Relaxed surfaces of AlMnFe4 (Pmma)

Miller indices refer to the conventional cell with roughly a = 4.1 Å, b = 4.1 Å, c = 8.8 Å. A slab's termination, or an adsorbate's site, needn't be the most stable one. Unless it was free, the lattice is the bulk crystal's, which may come from another functional.

A (001) slab with N added as an adsorbate (16 Al, 64 Fe, 16 Mn and 1 N atoms, net moment 0.5 μB), relaxed in r2SCAN with the first 48 atoms held:
97
Lattice="0 8.2977 0 -8.261 -4.1489 0 0 0 29.9965" pbc="T T F"
Mn -6.196 -1.037 5.831
Mn -2.065 -1.037 5.831
Mn -6.196 3.112 5.831
Mn -2.065 3.112 5.831
Al -4.131 1.037 5.999
Al 0 1.037 5.999
Al -4.131 5.186 5.999
Al 0 5.186 5.999
Fe -6.196 -3.112 7.4
Fe -4.131 -1.037 7.393
Fe -6.196 1.037 7.4
Fe -2.065 1.037 7.4
Fe -4.131 3.112 7.393
Fe 0 3.112 7.393
Fe -2.065 5.186 7.4
Fe 0 7.26 7.393
Fe -6.196 -1.037 8.695
Fe -2.065 -1.037 8.695
Fe -4.131 1.037 8.736
Fe 0 1.037 8.736
Fe -6.196 3.112 8.695
Fe -2.065 3.112 8.695
Fe -4.131 5.186 8.736
Fe 0 5.186 8.736
Fe -6.196 -3.112 10.146
Fe -4.131 -1.037 10.137
Fe -6.196 1.037 10.146
Fe -2.065 1.037 10.146
Fe -4.131 3.112 10.137
Fe 0 3.112 10.137
Fe -2.065 5.186 10.146
Fe 0 7.26 10.137
Fe -6.196 -1.037 11.446
Fe -2.065 -1.037 11.446
Fe -6.196 3.112 11.446
Fe -2.065 3.112 11.446
Fe -4.131 1.037 11.465
Fe 0 1.037 11.465
Fe -4.131 5.186 11.465
Fe 0 5.186 11.465
Al -4.131 -1.037 12.864
Al -4.131 3.112 12.864
Al 0 3.112 12.864
Al 0 7.26 12.864
Mn -6.196 -3.112 12.981
Mn -6.196 1.037 12.981
Mn -2.065 1.037 12.981
Mn -2.065 5.186 12.981
Mn -6.198 -1.041 14.517
Mn -2.063 -1.033 14.517
Mn -6.198 3.115 14.517
Mn -2.063 3.108 14.517
Al -4.131 1.037 14.629
Al 0 1.037 14.638
Al -4.13 5.186 14.629
Al 0 5.186 14.632
Fe -4.131 -1.037 16.021
Fe -6.196 1.037 16.038
Fe -4.131 3.112 16.021
Fe 0 3.113 16.034
Fe -2.065 5.186 16.038
Fe 0 7.259 16.034
Fe -2.07 1.037 16.056
Fe -6.191 5.186 16.056
Fe -6.192 -1.026 17.348
Fe -6.192 3.101 17.348
Fe -2.069 3.123 17.348
Fe -2.069 7.25 17.348
Fe -4.147 1.037 17.358
Fe 0 1.037 17.367
Fe -4.114 5.186 17.358
Fe 0 5.186 17.356
Fe -4.131 -1.037 18.765
Fe -6.198 1.037 18.809
Fe -2.113 1.037 18.784
Fe -4.131 3.112 18.765
Fe 0 3.142 18.769
Fe -6.148 5.186 18.784
Fe -2.063 5.186 18.809
Fe 0 7.23 18.769
Fe 0 1.037 19.919
Fe -6.199 -1.013 20.098
Fe -4.141 1.037 20.126
Fe -6.199 3.087 20.098
Fe -2.062 3.136 20.098
Fe -4.12 5.186 20.126
Fe -2.062 7.236 20.098
Fe 0 5.186 20.178
Al -4.131 -1.037 21.498
Al -4.131 3.112 21.498
Al 0 2.974 21.555
Al 0 7.398 21.555
Mn -6.251 -3.112 21.655
Mn -6.192 1.037 21.7
Mn -2.01 1.037 21.655
Mn -2.069 5.186 21.7
N 0 1.037 21.981

A (001) slab with O added as an adsorbate (16 Al, 64 Fe, 16 Mn and 1 O atoms, net moment 0.1 μB), relaxed in r2SCAN with the first 48 atoms held:
97
Lattice="0 8.2977 0 -8.261 -4.1489 0 0 0 29.9965" pbc="T T F"
Mn -6.196 -1.037 5.831
Mn -2.065 -1.037 5.831
Mn -6.196 3.112 5.831
Mn -2.065 3.112 5.831
Al -4.131 1.037 5.999
Al 0 1.037 5.999
Al -4.131 5.186 5.999
Al 0 5.186 5.999
Fe -6.196 -3.112 7.4
Fe -4.131 -1.037 7.393
Fe -6.196 1.037 7.4
Fe -2.065 1.037 7.4
Fe -4.131 3.112 7.393
Fe 0 3.112 7.393
Fe -2.065 5.186 7.4
Fe 0 7.26 7.393
Fe -6.196 -1.037 8.695
Fe -2.065 -1.037 8.695
Fe -4.131 1.037 8.736
Fe 0 1.037 8.736
Fe -6.196 3.112 8.695
Fe -2.065 3.112 8.695
Fe -4.131 5.186 8.736
Fe 0 5.186 8.736
Fe -6.196 -3.112 10.146
Fe -4.131 -1.037 10.137
Fe -6.196 1.037 10.146
Fe -2.065 1.037 10.146
Fe -4.131 3.112 10.137
Fe 0 3.112 10.137
Fe -2.065 5.186 10.146
Fe 0 7.26 10.137
Fe -6.196 -1.037 11.446
Fe -2.065 -1.037 11.446
Fe -6.196 3.112 11.446
Fe -2.065 3.112 11.446
Fe -4.131 1.037 11.465
Fe 0 1.037 11.465
Fe -4.131 5.186 11.465
Fe 0 5.186 11.465
Al -4.131 -1.037 12.864
Al -4.131 3.112 12.864
Al 0 3.112 12.864
Al 0 7.26 12.864
Mn -6.196 -3.112 12.981
Mn -6.196 1.037 12.981
Mn -2.065 1.037 12.981
Mn -2.065 5.186 12.981
Mn -6.198 -1.039 14.517
Mn -2.063 -1.036 14.521
Mn -6.197 3.113 14.521
Mn -2.063 3.109 14.517
Al -4.131 1.037 14.633
Al 0 1.037 14.636
Al -4.13 5.186 14.633
Al 0 5.189 14.635
Fe -6.195 -3.111 16.049
Fe -4.133 -1.038 16.032
Fe -6.195 1.034 16.05
Fe -2.066 1.038 16.049
Fe -4.128 3.111 16.032
Fe 0 3.116 16.03
Fe -2.066 5.183 16.05
Fe 0 7.262 16.042
Fe -6.196 -1.039 17.352
Fe -2.072 -1.041 17.352
Fe -4.126 1.037 17.366
Fe 0 1.053 17.364
Fe -6.189 3.108 17.352
Fe -2.065 3.11 17.352
Fe -4.134 5.186 17.366
Fe 0 5.194 17.361
Fe -4.142 -1.039 18.769
Fe -6.173 1.022 18.8
Fe -2.076 1.035 18.804
Fe -4.118 3.11 18.769
Fe 0 3.142 18.76
Fe -6.184 5.184 18.804
Fe -2.087 5.171 18.8
Fe 0 7.28 18.773
Fe 0.001 1.103 20.042
Fe -6.204 -1.081 20.132
Fe -4.084 1.034 20.135
Fe -6.185 3.096 20.075
Fe -2.056 3.068 20.131
Fe -4.176 5.182 20.135
Fe 0 5.24 20.074
Fe -2.075 7.245 20.075
Al -4.12 -1.046 21.512
Al -4.14 3.102 21.512
Al 0 3.249 21.483
Al 0.001 7.228 21.52
Mn -6.18 1.03 21.639
Mn -2.08 5.179 21.64
Mn -6.298 -3.16 21.755
Mn -1.962 0.989 21.755
O 0 0.542 22.311

A (001) slab with O added as an adsorbate (16 Al, 64 Fe, 16 Mn and 1 O atoms, net moment 0.2 μB), relaxed in r2SCAN with the first 48 atoms held:
97
Lattice="0 8.2977 0 -8.261 -4.1489 0 0 0 29.9965" pbc="T T F"
Mn -6.196 -1.037 5.831
Mn -2.065 -1.037 5.831
Mn -6.196 3.112 5.831
Mn -2.065 3.112 5.831
Al -4.131 1.037 5.999
Al 0 1.037 5.999
Al -4.131 5.186 5.999
Al 0 5.186 5.999
Fe -6.196 -3.112 7.4
Fe -4.131 -1.037 7.393
Fe -6.196 1.037 7.4
Fe -2.065 1.037 7.4
Fe -4.131 3.112 7.393
Fe 0 3.112 7.393
Fe -2.065 5.186 7.4
Fe 0 7.26 7.393
Fe -6.196 -1.037 8.695
Fe -2.065 -1.037 8.695
Fe -4.131 1.037 8.736
Fe 0 1.037 8.736
Fe -6.196 3.112 8.695
Fe -2.065 3.112 8.695
Fe -4.131 5.186 8.736
Fe 0 5.186 8.736
Fe -6.196 -3.112 10.146
Fe -4.131 -1.037 10.137
Fe -6.196 1.037 10.146
Fe -2.065 1.037 10.146
Fe -4.131 3.112 10.137
Fe 0 3.112 10.137
Fe -2.065 5.186 10.146
Fe 0 7.26 10.137
Fe -6.196 -1.037 11.446
Fe -2.065 -1.037 11.446
Fe -6.196 3.112 11.446
Fe -2.065 3.112 11.446
Fe -4.131 1.037 11.465
Fe 0 1.037 11.465
Fe -4.131 5.186 11.465
Fe 0 5.186 11.465
Al -4.131 -1.037 12.864
Al -4.131 3.112 12.864
Al 0 3.112 12.864
Al 0 7.26 12.864
Mn -6.196 -3.112 12.981
Mn -6.196 1.037 12.981
Mn -2.065 1.037 12.981
Mn -2.065 5.186 12.981
Mn -6.197 -1.037 14.518
Mn -2.065 -1.037 14.532
Mn -6.195 3.112 14.518
Mn -2.065 3.112 14.514
Al -4.131 1.036 14.635
Al 0 1.036 14.635
Al -4.131 5.187 14.635
Al 0 5.187 14.635
Fe -6.196 -3.112 16.048
Fe -8.259 -1.037 16.03
Fe -4.142 -1.037 16.039
Fe -6.196 1.037 16.048
Fe -8.25 3.112 16.039
Fe -4.132 3.112 16.03
Fe -2.065 1.047 16.051
Fe -2.065 5.176 16.051
Fe -2.065 -1.037 17.346
Fe -2.065 3.112 17.349
Fe -8.25 -3.104 17.365
Fe -6.206 -1.037 17.357
Fe -8.25 1.03 17.365
Fe -4.141 1.045 17.365
Fe -6.186 3.112 17.357
Fe -4.141 5.179 17.365
Fe -6.196 -3.112 18.816
Fe -8.255 -1.037 18.776
Fe -4.16 -1.037 18.767
Fe -6.196 1.037 18.816
Fe -2.065 1.081 18.789
Fe -8.231 3.112 18.767
Fe -4.137 3.112 18.776
Fe -2.065 5.142 18.789
Fe -2.065 -1.037 19.912
Fe -8.241 -3.125 20.118
Fe -4.151 1.024 20.118
Fe -8.241 1.05 20.118
Fe -2.065 3.112 20.118
Fe -4.151 5.199 20.118
Fe -6.163 -1.037 20.152
Fe -6.229 3.112 20.152
Al -3.982 -1.037 21.544
Al -4.122 3.112 21.502
Al -0.009 3.112 21.502
Al -0.148 7.26 21.544
Mn -6.196 -3.112 21.707
Mn -6.196 1.037 21.707
Mn -2.065 1.036 21.661
Mn -2.065 5.188 21.661
O -2.065 -1.037 22.161

A (001) slab (16 Al, 64 Fe and 16 Mn atoms), relaxed in r2SCAN with the first 48 atoms held:
96
Lattice="0 8.2977 0 -8.261 -4.1489 0 0 0 29.9965" pbc="T T F"
Mn -6.196 -1.037 5.831
Mn -2.065 -1.037 5.831
Mn -6.196 3.112 5.831
Mn -2.065 3.112 5.831
Al -4.131 1.037 5.999
Al 0 1.037 5.999
Al -4.131 5.186 5.999
Al 0 5.186 5.999
Fe -6.196 -3.112 7.4
Fe -4.131 -1.037 7.393
Fe -6.196 1.037 7.4
Fe -2.065 1.037 7.4
Fe -4.131 3.112 7.393
Fe 0 3.112 7.393
Fe -2.065 5.186 7.4
Fe 0 7.26 7.393
Fe -6.196 -1.037 8.695
Fe -2.065 -1.037 8.695
Fe -4.131 1.037 8.736
Fe 0 1.037 8.736
Fe -6.196 3.112 8.695
Fe -2.065 3.112 8.695
Fe -4.131 5.186 8.736
Fe 0 5.186 8.736
Fe -6.196 -3.112 10.146
Fe -4.131 -1.037 10.137
Fe -6.196 1.037 10.146
Fe -2.065 1.037 10.146
Fe -4.131 3.112 10.137
Fe 0 3.112 10.137
Fe -2.065 5.186 10.146
Fe 0 7.26 10.137
Fe -6.196 -1.037 11.446
Fe -2.065 -1.037 11.446
Fe -6.196 3.112 11.446
Fe -2.065 3.112 11.446
Fe -4.131 1.037 11.465
Fe 0 1.037 11.465
Fe -4.131 5.186 11.465
Fe 0 5.186 11.465
Al -4.131 -1.037 12.864
Al -4.131 3.112 12.864
Al 0 3.112 12.864
Al 0 7.26 12.864
Mn -6.196 -3.112 12.981
Mn -6.196 1.037 12.981
Mn -2.065 1.037 12.981
Mn -2.065 5.186 12.981
Mn -6.196 -1.037 14.519
Mn -2.065 -1.037 14.52
Mn -6.196 3.111 14.52
Mn -2.065 3.111 14.519
Al -4.13 1.037 14.635
Al 0 1.037 14.635
Al -4.13 5.186 14.635
Al 0 5.186 14.635
Fe -4.13 -1.037 16.034
Fe -4.13 3.112 16.034
Fe 0 3.112 16.034
Fe 0 7.261 16.034
Fe -6.196 -3.112 16.052
Fe -6.196 1.037 16.053
Fe -2.065 1.037 16.052
Fe -2.065 5.186 16.052
Fe -6.196 -1.039 17.354
Fe -4.13 1.036 17.365
Fe 0 1.036 17.365
Fe -6.195 3.11 17.354
Fe -2.065 3.11 17.354
Fe -4.13 5.185 17.365
Fe 0 5.185 17.365
Fe -2.065 7.259 17.354
Fe -4.13 -1.039 18.765
Fe -6.195 1.035 18.806
Fe -2.065 1.035 18.805
Fe -4.13 3.11 18.765
Fe 0 3.11 18.765
Fe -6.196 5.184 18.805
Fe -2.065 5.184 18.806
Fe 0 7.259 18.765
Fe -6.195 -1.04 20.103
Fe -4.13 1.034 20.107
Fe 0.001 1.034 20.108
Fe -6.195 3.109 20.103
Fe -2.065 3.109 20.103
Fe -4.13 5.183 20.108
Fe 0 5.183 20.107
Fe -2.065 7.257 20.103
Al -4.13 -1.04 21.504
Al -4.13 3.108 21.504
Al 0 3.108 21.505
Al 0.001 7.257 21.504
Mn -6.195 1.034 21.672
Mn -2.065 1.034 21.672
Mn -6.195 5.182 21.671
Mn -2.065 5.182 21.672
